Relaxed surfaces of Lu3Mg2CrS8 (R-3m)

Miller indices refer to the conventional cell with roughly a = 7.7 Å, c = 18.5 Å. A slab's termination, or an adsorbate's site, needn't be the most stable one. Unless it was free, the lattice is the bulk crystal's, which may come from another functional.

A (01-12) slab (4 Cr, 12 Lu, 8 Mg and 32 S atoms), relaxed in r2SCAN with the first 26 atoms held:
56
Lattice="7.6441 0 0 0 15.1653 0 0 0 26.0063" pbc="T T F"
S 1.755 1.901 11.624
S 5.889 1.901 11.624
S 1.755 9.483 11.624
S 5.889 9.483 11.624
Cr 0 0.123 11.651
Lu 0 3.915 11.651
S 1.755 5.928 11.677
S 5.889 5.928 11.677
Cr 0 7.706 11.651
Lu 0 11.497 11.651
S 1.755 13.511 11.677
S 5.889 13.511 11.677
Mg 3.822 2.025 13.003
Mg 3.822 9.608 13.003
S 0 0.115 14.149
S 0 7.698 14.149
S 0 4.032 14.28
Lu 1.911 5.841 14.342
Lu 5.733 5.841 14.342
S 0 11.615 14.28
Lu 1.911 13.424 14.342
Lu 5.733 13.424 14.342
S 3.822 0.067 14.404
S 3.822 7.65 14.404
S 3.822 3.985 14.536
S 3.822 11.567 14.536
S 3.822 0.251 8.642
S 3.822 7.576 8.589
S 3.822 3.925 8.814
S 0 3.933 8.941
S 0 11.167 8.939
S 3.822 11.27 8.925
Lu 1.946 1.936 9.095
Lu 5.698 1.935 9.095
S 0 7.523 9.142
Lu 1.952 9.519 9.098
Lu 5.692 9.519 9.098
S 0 0.236 9.183
Mg 2.098 5.788 9.24
Mg 5.546 5.788 9.24
Mg 3.822 13.443 10.131
Mg 0 1.845 15.73
Mg 0 9.769 15.914
Cr 3.822 3.964 16.823
Cr 3.822 11.629 16.832
Lu 3.822 0.197 16.945
Lu 3.822 8.024 16.948
S 2.112 5.739 17.035
S 5.532 5.739 17.035
S 2.144 13.4 16.984
S 5.5 13.4 16.984
Mg 0 4.386 17.138
S 1.998 2.373 17.163
S 5.646 2.373 17.162
S 2.113 9.878 17.176
S 5.531 9.878 17.176

A (0001) slab (4 Cr, 12 Lu, 8 Mg and 32 S atoms, net moment 0.4 μB), relaxed in r2SCAN:
56
Lattice="7.6441 0 0 0 13.2399 0 0 0 27.572" pbc="T T F"
Cr 0 0.023 8.239
Mg 3.822 11.002 8.832
Mg 0 4.514 8.904
S 2.032 5.553 9.04
S 5.612 5.553 9.04
S 0 2.058 9.115
S 3.822 8.745 9.052
S 1.778 12.252 9.096
S 5.866 12.252 9.096
S 0 8.938 9.2
S 3.822 2.097 9.288
Lu 3.822 4.425 10.525
Lu 1.892 7.71 10.515
Lu 5.752 7.71 10.515
Lu 1.989 1.18 10.845
Lu 5.655 1.18 10.845
Lu 0 10.899 10.841
S 3.822 6.628 12.008
S 0 13.229 12.118
S 0 6.846 12.285
S 1.792 9.798 12.342
S 5.852 9.798 12.342
S 3.822 0.118 12.391
S 2.08 3.277 12.351
S 5.564 3.277 12.351
Mg 0 4.504 13.039
Mg 3.822 10.947 13.187
Cr 3.822 2.207 13.786
Cr 0 8.827 13.786
Mg 3.822 6.706 14.385
Mg 0 13.149 14.533
S 2.08 1.136 15.221
S 5.564 1.136 15.221
S 3.822 4.295 15.181
S 1.792 7.855 15.23
S 5.852 7.855 15.23
S 0 10.807 15.287
S 0 4.424 15.454
S 3.822 11.026 15.564
Lu 1.989 3.233 16.727
Lu 5.655 3.233 16.727
Lu 0 6.754 16.731
Lu 3.822 13.229 17.047
Lu 1.892 9.943 17.057
Lu 5.752 9.943 17.057
S 3.822 2.316 18.284
S 0 8.715 18.372
S 0 2.355 18.457
S 1.778 5.401 18.476
S 5.866 5.401 18.476
S 3.822 8.908 18.52
S 2.032 12.1 18.532
S 5.612 12.1 18.532
Mg 3.822 6.651 18.74
Mg 0 13.139 18.668
Cr 0 4.391 19.333

A (01-12) slab (4 Cr, 12 Lu, 8 Mg and 32 S atoms), relaxed in r2SCAN with the first 28 atoms held:
56
Lattice="7.6441 0 0 0 15.1653 0 0 0 24.8608" pbc="T T F"
Cr 0 0 10.505
S 1.755 1.778 10.479
S 5.889 1.778 10.479
Lu 0 3.791 10.505
S 1.755 5.805 10.531
S 5.889 5.805 10.531
Cr 0 7.583 10.505
S 1.755 9.36 10.479
S 5.889 9.36 10.479
Lu 0 11.374 10.505
S 1.755 13.388 10.531
S 5.889 13.388 10.531
Mg 3.822 1.902 11.858
Mg 3.822 9.484 11.858
S 0 7.574 13.003
S 0 15.157 13.003
S 0 3.909 13.135
S 0 11.492 13.135
Lu 1.911 5.718 13.197
Lu 5.733 5.718 13.197
Lu 1.911 13.301 13.197
Lu 5.733 13.301 13.197
S 3.822 7.527 13.259
S 3.822 15.109 13.259
S 3.822 3.861 13.39
S 3.822 11.444 13.39
Mg 0 1.951 14.536
Mg 0 9.534 14.536
S 3.822 0.069 7.429
S 3.822 7.652 7.429
S 3.822 3.602 7.814
S 3.822 11.185 7.814
Lu 1.949 1.807 7.927
Lu 5.695 1.807 7.927
S 0 3.565 7.882
Lu 1.949 9.39 7.927
Lu 5.695 9.39 7.927
S 0 11.148 7.882
S 0 7.58 8.14
S 0 15.163 8.14
Mg 3.822 5.751 8.905
Mg 3.822 13.333 8.905
Cr 3.822 3.961 15.744
Cr 3.822 11.544 15.744
Lu 3.822 0.373 15.753
Lu 3.822 7.955 15.753
Mg 0 4.478 15.987
S 2.12 5.764 15.956
S 5.524 5.764 15.956
Mg 0 12.06 15.987
S 2.12 13.347 15.956
S 5.524 13.347 15.956
S 1.993 2.314 16.066
S 5.651 2.314 16.066
S 1.993 9.897 16.066
S 5.651 9.897 16.066

A (02-21) slab (4 Cr, 12 Lu, 8 Mg and 32 S atoms), relaxed in r2SCAN with the first 19 atoms held:
56
Lattice="7.6441 0 0 3.822 12.5279 0 0 0 28.2729" pbc="T T F"
Mg 3.822 1.136 12.177
S 3.822 11.447 12.39
S 7.644 11.294 12.601
S 1.755 5.231 12.656
S 5.889 5.231 12.656
Cr 7.644 6.847 13.396
S 5.889 8.463 14.136
S 9.399 8.463 14.136
S 7.644 2.4 14.192
S 3.822 2.247 14.403
Mg 7.644 0.03 14.616
Lu 1.911 4.006 15.025
Lu 5.733 4.006 15.025
Lu 7.644 10.27 15.025
Mg 3.822 7.983 15.435
S 7.644 5.766 15.648
S 3.822 5.613 15.859
S 5.889 12.078 15.915
S 9.399 12.078 15.915
S 3.79 1.411 7.378
S 9.558 7.755 7.376
S 7.564 1.095 7.97
Lu 3.48 9.214 8.54
Lu 1.887 2.698 8.604
Lu 5.636 2.758 8.641
Mg 7.524 11.948 8.631
S 7.614 4.462 9.216
S 3.711 4.484 9.26
Mg 8.724 6.638 9.263
S 5.481 10.853 9.296
S 9.614 11.024 9.466
Cr 7.606 0.027 10.142
S 3.764 8.048 10.8
S 1.749 1.555 10.895
S 5.88 1.615 10.927
S 7.657 7.917 11.129
Mg 3.864 5.624 11.378
Lu 7.651 3.478 11.777
Lu 5.726 9.658 11.759
Lu 9.541 9.677 11.851
Cr 3.793 1.14 16.672
S 2.094 2.811 17.405
S 5.52 2.782 17.38
S 3.82 9.265 17.469
S 7.698 9.294 17.49
Mg 7.859 6.904 17.981
Mg 7.629 1.838 18.089
Lu 3.824 4.718 18.285
Lu 9.549 11.049 18.268
Lu 5.711 10.901 18.486
S 3.806 0.151 18.847
S 5.785 6.14 19.045
S 2.278 6.474 19.239
Cr 4.268 7.863 19.302
S 11.415 12.431 19.367
S 5.231 9.374 20.526

A (11-23) slab (8 Cr, 24 Lu, 16 Mg and 64 S atoms), relaxed in r2SCAN with the first 44 atoms held:
112
Lattice="13.2399 0 0 4.4133 14.509 0 0 0 28.1153" pbc="T T F"
Lu 1.103 1.614 11.737
Lu 7.723 1.614 11.737
Cr 8.827 5.241 11.737
Lu 3.31 8.868 11.737
Lu 9.93 8.868 11.737
Cr 11.033 12.495 11.737
Mg 13.24 5.886 12.137
Mg 15.447 13.141 12.137
S 9.84 3.075 12.459
S 10.853 6.482 12.507
S 12.046 10.329 12.459
S 13.06 13.737 12.507
S 4.413 6.642 12.605
S 6.62 13.896 12.605
S 3.22 2.91 12.724
S 5.427 10.165 12.724
Lu 4.413 0.607 13.361
Lu 6.62 7.861 13.361
S 7.813 5.558 13.998
S 10.02 12.812 13.998
S 6.62 1.826 14.117
S 8.827 9.081 14.117
S 13.42 1.986 14.216
S 15.627 9.24 14.216
S 14.433 5.393 14.263
S 16.64 12.648 14.263
Mg 11.033 2.582 14.585
Mg 13.24 9.836 14.585
Cr 2.207 3.227 14.986
Lu 3.31 6.854 14.986
Lu 9.93 6.854 14.986
Cr 4.413 10.482 14.986
Lu 5.517 14.109 14.986
Lu 12.137 14.109 14.986
Mg 6.62 3.873 15.386
Mg 8.827 11.127 15.386
S 3.22 1.061 15.708
S 5.427 8.316 15.708
S 4.233 4.469 15.755
S 6.44 11.723 15.755
S 11.033 4.628 15.854
S 13.24 11.883 15.854
S 9.84 0.897 15.973
S 12.046 8.151 15.973
S 6.774 5.69 7.28
S 8.981 12.944 7.28
S 13.713 6.058 7.628
S 15.92 13.313 7.628
S 12.453 2.194 7.843
S 14.66 9.448 7.843
Lu 1.22 3.763 8.589
Lu 7.825 3.964 8.593
Lu 3.427 11.018 8.589
Lu 10.032 11.218 8.593
Mg 11.676 6.561 8.703
Mg 13.882 13.815 8.703
Cr 13.235 0.077 8.751
Cr 15.442 7.331 8.751
S 8.753 1.542 9.176
S 3.408 5.228 9.177
Mg 5.888 6.69 9.216
S 10.959 8.796 9.176
S 5.615 12.483 9.177
Mg 8.095 13.944 9.216
S 2.094 1.302 9.277
S 4.301 8.556 9.277
S 9.962 5.015 9.499
S 12.169 12.269 9.5
Lu 11.071 2.645 10.008
Lu 13.277 9.9 10.008
S 12.129 0.376 10.848
S 14.336 7.63 10.849
S 13.265 3.881 10.854
S 6.762 4.062 10.926
S 15.472 11.135 10.854
S 8.969 11.317 10.926
S 5.583 0.105 10.983
S 7.79 7.36 10.983
Mg 4.283 4.574 11.349
Mg 6.49 11.828 11.349
Lu 13.219 5.916 16.719
Lu 15.426 13.171 16.719
S 1.191 3.566 17.203
S 3.398 10.821 17.203
S 7.831 3.371 17.45
S 8.919 7.158 17.431
S 10.037 10.626 17.45
S 11.126 14.413 17.431
S 2.289 7.019 17.464
S 4.495 14.274 17.464
Mg 4.314 0.418 17.972
Mg 12.722 2.03 17.992
Mg 6.521 7.672 17.972
Mg 14.929 9.284 17.992
Lu 3.431 4.717 18.181
Lu 10.009 4.82 18.203
Lu 5.638 11.971 18.181
Lu 12.216 12.074 18.203
Cr 8.795 1.199 18.313
Cr 11.002 8.454 18.313
S 11.979 6.298 18.953
S 14.185 13.552 18.953
S 10.723 2.506 19.11
S 12.929 9.76 19.11
S 5.539 5.789 19.218
S 7.746 13.044 19.218
S 4.037 2.455 19.263
S 6.244 9.709 19.263
Lu 6.38 3.326 19.541
Lu 8.586 10.58 19.541
S 7.843 1.51 20.41
S 10.049 8.765 20.41

A (01-12) slab (8 Cr, 24 Lu, 16 Mg and 64 S atoms), relaxed in r2SCAN:
112
Lattice="15.1653 0 0 0 15.2881 0 0 0 26.0588" pbc="T T F"
S 5.606 9.808 7.533
S 13.188 9.808 7.533
S 5.606 13.124 7.533
S 13.188 13.124 7.533
S 2.123 9.794 7.731
S 9.706 9.794 7.731
S 2.123 13.138 7.731
S 9.706 13.138 7.731
Lu 0.056 11.466 7.774
Lu 7.639 11.466 7.774
Cr 3.884 11.466 7.994
Cr 11.467 11.466 7.994
Mg 5.745 8.431 9.414
Mg 13.328 8.431 9.414
Mg 5.745 14.501 9.414
Mg 13.328 14.501 9.414
S 0.156 3.822 9.91
S 7.739 3.822 9.91
S 3.733 3.822 10.301
S 11.315 3.822 10.301
Lu 2.012 9.515 10.266
Lu 9.595 9.515 10.266
Lu 2.012 13.417 10.266
Lu 9.595 13.417 10.266
S 3.753 0.132 10.368
S 11.336 0.132 10.368
S 3.753 7.512 10.368
S 11.336 7.512 10.368
S 0.18 11.466 10.371
S 3.885 11.466 10.365
S 7.763 11.466 10.371
S 11.468 11.466 10.365
Lu 1.9 2.038 10.528
Lu 9.482 2.038 10.528
Lu 1.9 5.606 10.528
Lu 9.482 5.606 10.528
S 0.145 0.012 10.551
S 7.728 0.012 10.551
S 0.145 7.632 10.551
S 7.728 7.632 10.551
Mg 5.871 3.822 11.456
Mg 13.454 3.822 11.456
Mg 5.866 11.466 11.856
Mg 13.448 11.466 11.856
Cr 0.123 0.003 13.029
Cr 7.706 0.003 13.029
Lu 3.915 0.058 13.029
Lu 11.497 0.058 13.029
S 5.981 1.783 12.977
S 13.564 1.783 12.977
S 5.981 5.861 12.977
S 13.564 5.861 12.977
Cr 0.123 7.641 13.029
Lu 3.915 7.586 13.029
Cr 7.706 7.641 13.029
Lu 11.497 7.586 13.029
S 1.921 9.342 13.007
S 9.504 9.342 13.007
S 1.921 13.59 13.007
S 9.504 13.59 13.007
S 1.848 1.783 13.081
S 9.43 1.783 13.081
S 1.848 5.861 13.081
S 9.43 5.861 13.081
S 5.908 9.342 13.051
S 13.491 9.342 13.051
S 5.908 13.59 13.051
S 13.491 13.59 13.051
Mg 1.964 11.466 14.203
Mg 9.546 11.466 14.203
Mg 1.958 3.822 14.602
Mg 9.541 3.822 14.602
S 0.102 0.012 15.507
S 7.684 0.012 15.507
Lu 5.93 2.038 15.531
Lu 13.512 2.038 15.531
Lu 5.93 5.606 15.531
Lu 13.512 5.606 15.531
S 0.102 7.632 15.507
S 7.684 7.632 15.507
S 4.076 0.132 15.691
S 11.659 0.132 15.691
S 4.076 7.512 15.691
S 11.659 7.512 15.691
S 0.067 11.466 15.687
S 3.944 11.466 15.693
S 7.649 11.466 15.687
S 11.527 11.466 15.693
S 4.097 3.822 15.758
S 11.679 3.822 15.758
Lu 5.817 9.515 15.792
Lu 13.4 9.515 15.792
Lu 5.817 13.417 15.792
Lu 13.4 13.417 15.792
S 0.091 3.822 16.149
S 7.673 3.822 16.149
Mg 2.084 8.431 16.645
Mg 9.667 8.431 16.645
Mg 2.084 14.501 16.645
Mg 9.667 14.501 16.645
Cr 3.945 11.466 18.065
Cr 11.528 11.466 18.065
S 5.706 9.794 18.327
S 13.289 9.794 18.327
Lu 0.19 11.466 18.285
Lu 7.773 11.466 18.285
S 5.706 13.138 18.327
S 13.289 13.138 18.327
S 2.224 9.808 18.526
S 9.806 9.808 18.526
S 2.224 13.124 18.526
S 9.806 13.124 18.526
